Relaxed structures from a DFT study of interstitial H near the interface of Si3N4 on Si(001)

They can include metastable forms and reference structures, such as a clean host or a free molecule. Learned potentials proposed many of the starting structures, and made any amorphous part.

A periodic cell (H19N72Si163, net moment 1 μB), relaxed in r2SCAN:
254
Lattice="11.5491 0 0 0 11.5491 0 0.5542 0.4135 28.1478" pbc="T T T"
Si 6.541 8.995 0.006
N 6.87 3.574 0.054
N 11.428 5.012 0.11
N 6.549 10.686 0.078
H 0.109 5.989 0.25
N 4.035 3.929 0.481
N 4.003 11.497 0.699
Si 9.713 0.44 0.794
Si 9.934 4.55 0.972
Si 9.699 8.477 0.961
Si 2.48 3.43 1.15
Si 5.638 3.819 1.228
Si 2.798 7.726 1.345
Si 2.433 11.424 1.293
Si 5.602 11.507 1.333
Si 5.203 7.879 1.54
Si 9.945 2.358 2.228
Si 2.12 5.655 2.357
Si 9.758 6.389 2.374
Si 5.873 5.843 2.5
Si 9.607 10.19 2.507
Si 5.947 1.939 2.606
Si 2.232 1.783 2.726
Si 2.063 9.574 2.655
Si 5.718 9.743 2.894
Si 8.008 2.155 3.731
Si 0.17 6.046 3.705
Si 0.176 2.147 3.804
Si 7.862 6.05 3.769
Si 11.578 9.853 3.829
Si 3.962 5.78 3.89
Si 7.793 9.847 3.965
Si 4.108 1.937 4.076
Si 3.832 9.76 4.191
Si 0.156 4.109 5.127
Si 7.909 4.078 5.119
Si 0.138 0.221 5.216
Si 7.879 0.267 5.238
Si 0.131 7.898 5.182
Si 7.839 7.881 5.25
Si 4.023 3.938 5.314
Si 3.949 7.716 5.308
Si 3.985 0.117 5.507
Si 9.804 4.059 6.529
Si 9.786 0.182 6.62
Si 2.043 4.04 6.574
Si 6.004 4.029 6.566
Si 5.917 7.84 6.605
Si 9.778 7.848 6.582
Si 2.014 7.859 6.61
Si 1.993 0.204 6.7
Si 5.996 0.184 6.692
Si 9.794 2.152 7.932
Si 5.963 2.145 7.987
Si 2.026 2.157 7.993
Si 2.046 5.942 7.963
Si 5.951 5.929 7.965
Si 9.789 5.94 7.959
Si 2.057 9.77 7.984
Si 5.963 9.755 7.983
Si 9.793 9.768 7.966
Si 3.996 2.156 9.301
Si 7.893 2.15 9.328
Si 7.867 5.946 9.327
Si 11.7 5.94 9.342
Si 3.997 5.959 9.293
Si 4.01 9.773 9.312
Si 11.674 2.154 9.357
Si 7.872 9.738 9.352
Si 11.704 9.746 9.361
Si 4.01 0.185 10.599
Si 7.882 0.183 10.613
Si 11.711 0.178 10.632
Si 3.989 4.07 10.686
Si 7.865 4.063 10.727
Si 11.711 4.065 10.746
Si 4.008 7.847 10.705
Si 7.862 7.819 10.75
Si 11.72 7.82 10.755
Si 5.941 0.222 11.93
Si 2.099 0.204 11.962
Si 9.794 11.672 11.973
Si 2.105 4.081 12.103
Si 5.903 4.085 12.053
Si 9.791 4.075 12.095
Si 2.114 7.831 12.128
Si 5.909 7.828 12.109
Si 9.79 7.784 12.115
Si 5.878 2.125 13.319
Si 9.807 2.06 13.27
Si 2.072 9.855 13.335
Si 5.973 9.869 13.283
Si 2.145 2.103 13.356
Si 9.796 9.758 13.359
Si 2.14 5.931 13.607
Si 5.877 5.912 13.567
Si 9.801 5.918 13.599
Si 7.853 2.022 14.531
Si 11.73 2.022 14.599
Si 4.044 10.019 14.58
Si 7.862 9.737 14.68
Si 11.709 9.776 14.72
Si 4.024 2.194 14.798
Si 7.81 5.846 14.924
Si 11.764 5.923 14.993
Si 4.026 5.925 15.124
Si 7.859 11.719 15.922
Si 4.126 8.218 15.982
Si 11.647 11.723 16.026
Si 4.018 0.279 16.129
Si 7.879 3.743 16.078
Si 11.731 3.789 16.102
Si 7.777 7.866 16.151
Si 11.848 7.975 16.25
Si 4.006 3.807 16.579
H 9.621 9.786 17.125
Si 9.69 0.677 17.29
Si 9.811 3.152 17.285
Si 9.75 8.299 17.308
Si 2.368 8.675 17.409
Si 6.038 11.703 17.387
Si 2 11.784 17.408
Si 5.915 8.53 17.472
Si 6.187 3.221 17.645
Si 1.825 3.31 17.74
N 6.084 10.135 18.18
N 2.122 10.243 18.265
N 6.297 1.554 18.444
N 1.641 1.639 18.483
N 2.781 7.435 18.563
N 5.667 7.379 18.748
H 6.396 6.674 18.817
N 9.827 3.993 18.871
N 6.67 4.337 18.943
N 1.359 4.529 18.944
H 11.601 7.182 18.92
H 6.811 10.1 18.907
N 4.037 5.1 19.44
Si 4.193 6.833 19.422
N 11.148 9.886 19.436
Si 9.943 11.15 19.407
Si 1.37 7.331 19.565
Si 9.841 8.707 19.612
Si 8.247 4.062 19.67
Si 11.354 4.244 19.76
Si 1.258 10.144 19.802
Si 0.801 1.365 20.058
N 8.767 10.069 20.117
N 10.686 0.871 20.222
Si 6.435 1.683 20.208
Si 5.391 4.302 20.191
Si 2.493 4.89 20.277
H 10.065 1.648 20.419
N 7.848 2.612 20.607
N 1.648 8.733 20.57
N 5.124 2.703 20.686
N 0.536 2.925 20.66
N 1.771 6.331 20.837
H 4.002 10.252 20.845
N 1.603 11.53 20.81
N 9.32 7.747 20.975
H 6.167 8.648 20.987
N 8.418 5.041 21.082
N 4.18 7.171 21.194
N 10.981 5.067 21.265
N 5.996 0.545 21.47
H 6.544 5.79 21.61
Si 2.607 7.73 21.551
Si 8.37 9.199 21.593
N 5.805 5.101 21.668
Si 9.621 6.141 21.679
N 6.643 9.197 21.7
N 3.119 4.367 21.822
N 3.998 10.375 21.86
Si 8.327 3.58 21.99
Si 4.898 1.785 22.138
Si 11.286 3.491 22.05
Si 4.312 5.702 22.226
Si 2.673 11.46 22.23
N 3.185 1.564 22.347
Si 5.715 10.548 22.254
N 9.821 2.784 22.37
H 11.619 8.75 22.507
Si 2.537 3.094 22.845
H 11.078 11.578 22.783
N 11.334 7.945 23.054
N 2.446 8.07 23.142
N 0.85 3.035 23.227
N 8.997 9.514 23.215
N 9.309 6.397 23.412
N 8.275 0.909 23.747
N 8.018 3.787 23.702
N 5.461 2.02 23.784
Si 9.839 8.061 23.83
N 2.122 10.829 23.808
N 10.935 11.513 23.79
Si 9.139 2.386 23.882
N 4.242 5.942 23.93
Si 1.132 7.411 23.945
N 6.078 10.802 23.942
N 1.387 5.768 24.101
Si 9.268 11.064 24.137
Si 2.678 9.246 24.346
Si 6.64 0.86 24.355
N 3.123 3.504 24.381
H 4.448 7.944 24.401
H 0.623 5.254 24.532
Si 8.405 5.31 24.475
Si 2.856 5.176 24.753
N 4.296 8.872 24.788
Si 0.827 11.531 24.774
Si 12.013 2.722 24.851
N 7.066 6.302 24.884
Si 5.524 5.632 25.025
N 10.298 2.484 25.07
Si 4.513 2.769 25.083
N 1.409 8.418 25.338
Si 5.564 9.859 25.301
N 1.343 1.47 25.538
N 10.102 8.373 25.557
N 5.28 4.129 25.792
N 8.865 10.833 25.82
N 11.957 4.063 25.914
N 6.699 1.018 26.04
N 9.123 4.866 26.01
N 11.89 10.701 26.137
Si 10.312 3.699 26.249
N 6.994 8.858 26.277
Si 11.661 9.023 26.259
Si 8.829 9.232 26.342
N 3.993 1.774 26.394
Si 6.785 7.091 26.439
N 2.836 5.306 26.493
N 4.86 10.745 26.53
N 5.217 6.505 26.579
Si 8.039 0.413 26.961
Si 2.361 1.688 26.959
H 4.12 10.25 27.01
Si 5.234 0.8 27.142
Si 4.468 5.04 27.072
Si 1.434 4.55 27.167
H 10.255 3.256 27.641
Si 8.6 5.102 27.676
N 7.822 6.608 27.679
Si 11.976 11.063 27.815
N 9.07 1.32 27.879
N 2.057 3.159 27.959
N 11.591 9.239 28.027
N 1.984 11.873 28.017
H 6.074 1.749 28.078
H 7.689 3.007 28.074
H 8.401 7.345 28.069
H 2.951 8.339 28.072
N 8.834 9.039 28.063

A periodic cell (H19N72Si163, charge -1), relaxed in r2SCAN:
254
Lattice="11.5491 0 0 0 11.5491 0 0.5542 0.4135 28.1478" pbc="T T T"
H 8.048 1.733 0.098
N 11.343 5.012 0.065
Si 6.578 8.94 0.068
N 6.564 10.636 0.12
H 0.087 5.946 0.326
N 4.02 3.915 0.457
N 4.153 0.206 0.566
Si 9.795 0.401 0.887
Si 9.885 4.534 0.999
Si 9.737 8.45 0.982
Si 2.458 3.46 1.156
Si 5.62 3.784 1.203
Si 2.541 11.511 1.248
Si 2.821 7.721 1.319
Si 5.634 11.405 1.427
Si 5.211 7.813 1.54
Si 9.968 2.367 2.252
Si 2.13 5.665 2.343
Si 9.774 6.378 2.381
Si 5.91 5.793 2.501
Si 9.644 10.167 2.513
Si 5.987 1.916 2.574
Si 2.164 9.624 2.575
Si 2.259 1.798 2.703
Si 5.719 9.658 2.925
Si 8.024 2.157 3.731
Si 0.19 6.039 3.705
Si 0.206 2.131 3.807
Si 7.882 6.043 3.778
Si 0.118 9.867 3.788
Si 3.977 5.759 3.878
Si 7.82 9.841 3.958
Si 4.138 1.927 4.051
Si 3.842 9.714 4.22
Si 0.189 4.099 5.122
Si 7.935 4.074 5.13
Si 0.168 0.208 5.216
Si 7.895 0.263 5.234
Si 0.178 7.905 5.161
Si 4.049 3.921 5.308
Si 3.952 7.682 5.329
Si 7.859 7.88 5.254
Si 4.007 0.109 5.485
Si 9.837 4.047 6.529
Si 9.809 0.169 6.612
Si 2.069 4.015 6.579
Si 6.021 4.027 6.571
Si 2.026 7.824 6.633
Si 5.933 7.83 6.61
Si 9.816 7.849 6.565
Si 2.022 0.181 6.697
Si 6.008 0.18 6.687
Si 9.82 2.139 7.922
Si 9.814 5.939 7.942
Si 2.056 2.135 7.992
Si 5.978 2.139 7.984
Si 2.062 5.914 7.976
Si 5.97 5.923 7.968
Si 2.072 9.752 7.984
Si 5.97 9.75 7.976
Si 9.805 9.761 7.954
Si 4.018 2.138 9.31
Si 7.916 2.144 9.319
Si 4.015 5.941 9.302
Si 7.89 5.942 9.32
Si 11.713 5.923 9.346
Si 7.883 9.732 9.343
Si 4.02 9.76 9.318
Si 11.698 2.136 9.354
Si 11.715 9.738 9.357
Si 4.024 0.17 10.612
Si 7.894 0.176 10.608
Si 11.722 0.165 10.639
Si 11.723 4.049 10.748
Si 4.009 4.054 10.697
Si 7.885 4.056 10.723
Si 4.016 7.834 10.714
Si 7.869 7.814 10.749
Si 11.727 7.813 10.753
Si 5.959 0.211 11.932
Si 2.109 0.194 11.971
Si 9.8 11.667 11.973
Si 2.116 4.073 12.104
Si 5.926 4.074 12.054
Si 9.803 4.063 12.095
Si 2.116 7.825 12.126
Si 5.919 7.817 12.11
Si 9.796 7.779 12.11
Si 5.887 2.116 13.322
Si 9.808 2.053 13.275
Si 2.082 9.845 13.341
Si 5.985 9.858 13.285
Si 2.149 2.097 13.362
Si 9.8 9.752 13.359
Si 2.14 5.93 13.605
Si 5.884 5.902 13.567
Si 9.807 5.914 13.593
Si 7.858 2.011 14.542
Si 11.729 2.019 14.604
Si 4.056 10.015 14.584
Si 7.87 9.73 14.687
Si 11.714 9.776 14.724
Si 4.029 2.186 14.801
Si 7.815 5.84 14.926
Si 11.762 5.925 14.996
Si 4.025 5.923 15.123
Si 7.854 11.71 15.936
Si 4.128 8.213 15.986
Si 11.647 11.721 16.031
Si 4.016 0.277 16.136
Si 7.872 3.741 16.083
Si 11.723 3.792 16.103
Si 7.774 7.861 16.157
Si 11.845 7.976 16.258
Si 4.001 3.804 16.572
H 9.602 9.789 17.182
Si 9.687 0.68 17.292
Si 9.804 3.148 17.282
Si 9.742 8.296 17.316
Si 2.365 8.685 17.402
Si 6.03 11.695 17.394
Si 1.998 11.786 17.406
Si 5.914 8.529 17.476
Si 6.173 3.219 17.637
Si 1.818 3.309 17.729
N 6.071 10.131 18.203
N 2.118 10.249 18.281
N 6.286 1.548 18.464
N 1.634 1.641 18.495
N 2.783 7.446 18.571
H 6.388 6.658 18.805
N 5.675 7.383 18.77
N 9.815 4 18.879
N 1.349 4.53 18.947
H 11.589 7.185 18.921
H 6.819 10.095 18.907
N 6.658 4.336 18.95
Si 4.193 6.841 19.418
Si 9.933 11.158 19.404
N 4.03 5.109 19.451
N 11.135 9.891 19.465
Si 1.364 7.339 19.551
Si 9.828 8.712 19.619
Si 8.236 4.07 19.666
Si 11.342 4.252 19.754
Si 1.25 10.15 19.802
Si 0.787 1.369 20.05
N 8.752 10.078 20.133
N 10.674 0.867 20.246
Si 6.426 1.689 20.21
Si 5.383 4.306 20.188
Si 2.48 4.899 20.265
H 10.054 1.657 20.387
N 7.834 2.621 20.617
N 1.636 8.737 20.572
N 5.115 2.709 20.703
N 0.509 2.928 20.658
N 1.756 6.335 20.83
N 1.595 11.539 20.822
H 4.009 10.243 20.879
N 9.306 7.765 21.004
H 6.144 8.677 21.036
N 8.4 5.052 21.088
N 4.17 7.175 21.202
N 10.961 5.072 21.273
N 6.005 0.569 21.513
Si 2.59 7.725 21.538
H 6.522 5.797 21.61
Si 8.358 9.221 21.603
N 5.793 5.098 21.678
Si 9.603 6.151 21.682
N 6.631 9.221 21.748
N 3.097 4.376 21.82
N 4 10.4 21.889
Si 11.256 3.491 22.039
Si 8.303 3.591 21.989
Si 4.894 1.802 22.152
Si 4.294 5.702 22.216
Si 2.661 11.476 22.229
Si 5.712 10.579 22.29
N 3.182 1.577 22.372
N 9.791 2.785 22.386
H 11.6 8.748 22.457
Si 2.51 3.108 22.835
H 11.031 11.576 22.798
N 11.317 7.984 23.06
N 2.425 8.08 23.125
N 0.825 3.038 23.215
N 8.968 9.545 23.246
N 9.299 6.417 23.424
N 7.992 3.806 23.708
N 5.446 2.043 23.819
Si 9.826 8.088 23.832
N 2.112 10.838 23.813
N 10.902 11.529 23.809
N 8.231 0.947 23.866
Si 9.113 2.42 23.901
N 4.221 5.94 23.926
Si 1.114 7.438 23.936
N 6.063 10.832 24.005
N 1.358 5.793 24.085
H 4.457 7.926 24.221
Si 9.242 11.085 24.177
Si 2.685 9.248 24.323
Si 6.591 0.892 24.434
N 3.078 3.531 24.381
H 0.591 5.276 24.502
Si 8.391 5.327 24.47
Si 2.82 5.207 24.747
N 4.322 8.817 24.688
Si 11.988 2.738 24.835
Si 0.811 11.537 24.771
N 7.041 6.296 24.882
Si 5.496 5.637 25.025
N 10.279 2.504 25.08
Si 4.459 2.795 25.068
N 1.422 8.432 25.335
Si 5.577 9.765 25.279
N 1.296 1.483 25.531
N 10.108 8.401 25.557
N 5.242 4.131 25.805
N 11.95 4.088 25.885
N 8.836 10.849 25.875
N 9.101 4.869 26.008
N 11.89 10.712 26.142
N 6.583 1.033 26.193
Si 10.316 3.735 26.239
N 3.926 1.726 26.311
N 7.002 8.846 26.261
Si 11.677 9.032 26.266
Si 6.779 7.086 26.437
Si 8.83 9.22 26.36
N 2.806 5.346 26.489
N 4.763 10.576 26.509
N 5.207 6.515 26.578
Si 2.304 1.717 26.941
Si 5.027 0.627 27.004
H 4.094 10.014 27.02
Si 7.972 11.895 27.008
Si 4.428 5.073 27.082
H 6.897 3.471 27.239
Si 1.405 4.574 27.16
H 10.297 3.27 27.624
Si 8.552 5.08 27.67
N 7.838 6.617 27.656
Si 12.018 11.059 27.819
N 9.064 1.301 27.904
N 2.048 3.178 27.925
N 7.306 3.953 28.039
H 8.443 7.337 28.036
H 2.995 8.329 28.034
N 11.619 9.248 28.03
N 2.039 11.878 27.989
N 8.862 9.021 28.067

A periodic cell (H19N72Si163, charge +1), relaxed in r2SCAN:
254
Lattice="11.5491 0 0 0 11.5491 0 0.5542 0.4135 28.1478" pbc="T T T"
N 11.385 5.018 0.078
Si 6.59 8.951 0.056
N 6.631 10.655 0.164
H 0.093 5.978 0.272
N 4.024 3.936 0.466
N 4.177 0.224 0.572
Si 9.809 0.356 0.914
Si 9.915 4.544 0.976
Si 9.738 8.426 0.956
Si 2.468 3.463 1.147
Si 5.625 3.817 1.211
Si 2.567 11.518 1.242
Si 2.816 7.728 1.316
Si 5.655 11.43 1.429
Si 5.212 7.848 1.546
Si 9.96 2.36 2.231
Si 2.125 5.67 2.34
Si 9.77 6.368 2.381
Si 5.886 5.821 2.507
Si 9.619 10.125 2.506
Si 5.992 1.94 2.58
Si 2.17 9.635 2.573
Si 2.266 1.805 2.702
Si 5.708 9.686 2.936
Si 8.029 2.167 3.738
Si 0.188 6.055 3.702
Si 0.203 2.145 3.795
Si 7.87 6.052 3.775
Si 0.112 9.886 3.776
Si 3.965 5.774 3.885
Si 7.804 9.851 3.974
Si 4.141 1.934 4.057
Si 3.834 9.737 4.229
Si 0.181 4.11 5.113
Si 7.93 4.086 5.125
Si 0.163 7.923 5.146
Si 0.16 0.226 5.203
Si 7.891 0.276 5.237
Si 4.045 3.932 5.301
Si 3.947 7.699 5.32
Si 7.85 7.883 5.251
Si 4.002 0.127 5.497
Si 9.828 4.062 6.523
Si 9.806 0.182 6.611
Si 2.061 4.032 6.564
Si 6.016 4.033 6.564
Si 2.019 7.848 6.615
Si 5.925 7.838 6.605
Si 9.807 7.862 6.56
Si 2.01 0.205 6.693
Si 6.007 0.188 6.691
Si 9.809 2.155 7.923
Si 9.81 5.951 7.943
Si 5.974 2.15 7.985
Si 2.034 2.156 7.989
Si 2.049 5.933 7.961
Si 5.965 5.932 7.963
Si 2.063 9.769 7.978
Si 5.968 9.756 7.979
Si 9.802 9.77 7.958
Si 4.004 2.157 9.297
Si 7.906 2.153 9.321
Si 11.709 5.935 9.342
Si 4.004 5.958 9.287
Si 7.884 5.95 9.316
Si 7.88 9.741 9.345
Si 4.015 9.776 9.309
Si 11.683 2.154 9.354
Si 11.713 9.747 9.356
Si 4.013 0.187 10.596
Si 7.887 0.186 10.605
Si 11.712 0.178 10.629
Si 3.994 4.073 10.682
Si 7.877 4.069 10.719
Si 11.712 4.064 10.746
Si 4.011 7.848 10.7
Si 7.868 7.82 10.743
Si 11.723 7.82 10.75
Si 5.945 0.225 11.923
Si 2.1 0.207 11.959
Si 5.91 4.088 12.044
Si 9.795 11.673 11.968
Si 2.108 4.082 12.099
Si 9.793 4.074 12.095
Si 2.116 7.833 12.123
Si 5.913 7.83 12.102
Si 9.793 7.785 12.11
Si 5.878 2.128 13.313
Si 9.803 2.06 13.268
Si 2.071 9.858 13.331
Si 5.972 9.873 13.277
Si 2.143 2.104 13.353
Si 9.793 9.76 13.355
Si 2.138 5.933 13.603
Si 5.877 5.915 13.561
Si 9.799 5.92 13.596
Si 7.85 2.021 14.528
Si 11.725 2.024 14.593
Si 4.043 10.024 14.574
Si 7.859 9.741 14.676
Si 11.706 9.78 14.714
Si 4.023 2.193 14.791
Si 7.807 5.847 14.92
Si 11.761 5.927 14.987
Si 4.023 5.928 15.116
Si 7.847 11.721 15.923
Si 4.12 8.223 15.975
Si 11.642 11.726 16.021
Si 4.012 0.282 16.128
Si 7.867 3.744 16.075
Si 11.72 3.793 16.096
Si 7.767 7.868 16.144
Si 11.841 7.98 16.245
Si 3.997 3.806 16.57
H 9.613 9.791 17.13
Si 9.682 0.682 17.281
Si 9.799 3.155 17.277
Si 9.74 8.301 17.298
Si 2.358 8.682 17.398
Si 6.028 11.7 17.389
Si 1.991 11.789 17.401
Si 5.907 8.532 17.466
Si 6.173 3.218 17.64
Si 1.811 3.31 17.73
N 6.073 10.133 18.185
N 2.11 10.249 18.264
N 1.627 1.642 18.484
N 6.284 1.55 18.456
N 2.772 7.437 18.554
N 5.662 7.376 18.743
H 6.384 6.662 18.795
N 9.812 3.998 18.871
N 6.656 4.335 18.944
N 1.344 4.528 18.941
H 11.582 7.181 18.909
H 6.812 10.097 18.898
N 4.025 5.102 19.44
Si 4.185 6.835 19.405
N 11.13 9.894 19.445
Si 9.926 11.159 19.396
Si 1.356 7.334 19.544
Si 9.824 8.714 19.6
Si 8.233 4.066 19.665
Si 11.338 4.25 19.752
Si 1.244 10.151 19.793
Si 0.781 1.368 20.048
N 8.743 10.076 20.109
N 10.666 0.87 20.233
Si 6.425 1.687 20.212
Si 5.379 4.304 20.185
Si 2.477 4.896 20.262
H 10.045 1.658 20.382
N 7.834 2.619 20.615
N 1.632 8.735 20.556
N 5.114 2.707 20.699
N 0.507 2.926 20.657
N 1.753 6.335 20.823
N 1.59 11.537 20.814
H 3.997 10.238 20.882
N 9.3 7.761 20.977
H 6.121 8.658 21.046
N 8.396 5.049 21.081
N 4.167 7.176 21.186
N 10.957 5.07 21.266
N 6.002 0.565 21.51
Si 2.589 7.729 21.527
H 6.518 5.801 21.599
Si 8.348 9.214 21.578
N 5.79 5.101 21.67
Si 9.599 6.151 21.666
N 6.622 9.217 21.735
N 3.095 4.375 21.815
N 3.991 10.399 21.891
Si 11.252 3.49 22.038
Si 8.299 3.593 21.99
Si 4.89 1.799 22.149
Si 4.291 5.706 22.209
Si 2.654 11.478 22.228
Si 5.705 10.574 22.285
N 3.177 1.577 22.367
N 9.788 2.787 22.393
H 11.602 8.739 22.429
Si 2.506 3.108 22.831
H 11.037 11.587 22.808
N 11.319 7.979 23.037
N 2.426 8.09 23.113
N 0.819 3.035 23.217
N 8.971 9.541 23.211
N 9.287 6.426 23.403
N 7.991 3.818 23.711
N 5.445 2.038 23.817
Si 9.827 8.087 23.805
N 2.102 10.847 23.817
N 10.893 11.532 23.817
N 8.229 0.951 23.864
Si 9.104 2.427 23.906
N 4.219 5.948 23.917
Si 1.115 7.441 23.919
N 6.059 10.824 24.003
N 1.368 5.798 24.072
Si 9.226 11.072 24.146
H 4.44 7.928 24.244
Si 2.678 9.255 24.313
Si 6.589 0.885 24.429
N 3.074 3.528 24.378
H 0.591 5.275 24.454
Si 8.382 5.349 24.459
Si 2.824 5.206 24.74
N 4.308 8.825 24.703
Si 11.989 2.739 24.838
Si 0.799 11.534 24.781
N 7.036 6.312 24.888
Si 5.491 5.643 25.019
N 10.266 2.525 25.102
Si 4.464 2.802 25.061
N 1.413 8.438 25.321
Si 5.569 9.768 25.283
N 1.282 1.482 25.549
N 10.11 8.383 25.539
N 5.238 4.139 25.792
N 8.794 10.801 25.819
N 11.967 4.1 25.88
N 9.117 4.936 26.001
N 6.59 1.003 26.193
Si 10.33 3.81 26.211
N 11.875 10.714 26.161
N 3.929 1.728 26.307
N 6.992 8.836 26.288
Si 11.67 9.026 26.254
Si 8.825 9.19 26.335
N 2.815 5.343 26.485
Si 6.763 7.075 26.452
N 4.788 10.571 26.544
N 5.191 6.519 26.577
Si 2.312 1.714 26.939
Si 5.034 0.636 26.999
H 9.783 1.589 27.05
H 4.07 10.029 27.006
Si 7.977 11.849 26.984
Si 4.439 5.063 27.071
Si 1.425 4.578 27.154
H 10.267 3.303 27.59
Si 8.574 5.094 27.675
N 7.783 6.591 27.706
N 9.194 1.185 27.778
Si 12.056 11.032 27.842
N 2.051 3.176 27.932
H 7.591 2.997 27.965
H 2.997 8.332 28.032
N 8.869 8.996 28.049
N 11.634 9.218 28.03
N 2.07 11.867 27.987
N 7.371 3.973 28.131
H 8.389 7.316 28.078
